Relaxed crystal structures

Ti2V2GaC3 (P63/mmc), relaxed in r2SCAN:
{"group": "P6_3/mmc", "cell": {"a": 2.996, "c": 22.678}, "sites": [["V", "4e", 0, 0, 0.1587], ["Ti", "4f", "1/3", "2/3", 0.0541], ["Ga", "2c", "1/3", "2/3", 0.25], ["C", "2a", 0, 0, 0], ["C", "4f", "1/3", "2/3", 0.6135]]}

Ti3Ta2V4C6 (C2/m), relaxed in r2SCAN:
{"group": "C2/m", "cell": {"a": 5.209, "b": 9.033, "c": 7.331, "beta": 102.81}, "sites": [["Ti", "2a", 0, 0, 0], ["Ti", "4g", 0, 0.3333, 0], ["Ta", "4i", 0.7707, 0, 0.3471], ["V", "8j", 0.7704, 0.3321, 0.3311], ["C", "4i", 0.3833, 0, 0.1824], ["C", "8j", 0.3941, 0.3312, 0.183]]}

Ti2TaV3C4 (R-3m), relaxed in r2SCAN:
{"group": "R-3m", "cell": {"a": 5.99, "c": 21.309}, "sites": [["Ti", "3a", 0, 0, 0], ["Ti", "9e", 0.5, 0, 0], ["Ta", "6c", 0, 0, 0.2157], ["V", "18h", 0.4985, 0.5015, 0.2226], ["C", "6c", 0, 0, 0.3949], ["C", "18h", 0.5026, 0.4974, 0.3948]]}

TiV2C2 (Fddd), relaxed in r2SCAN:
{"group": "Fddd", "origin": 1, "cell": {"a": 8.527, "b": 5.826, "c": 17.522}, "sites": [["Ti", "16f", 0, 0.2509, 0], ["V", "32h", 0.015, 0.244, 0.1707], ["C", "16g", 0, 0, 0.0853], ["C", "16g", 0, 0, 0.2507]]}
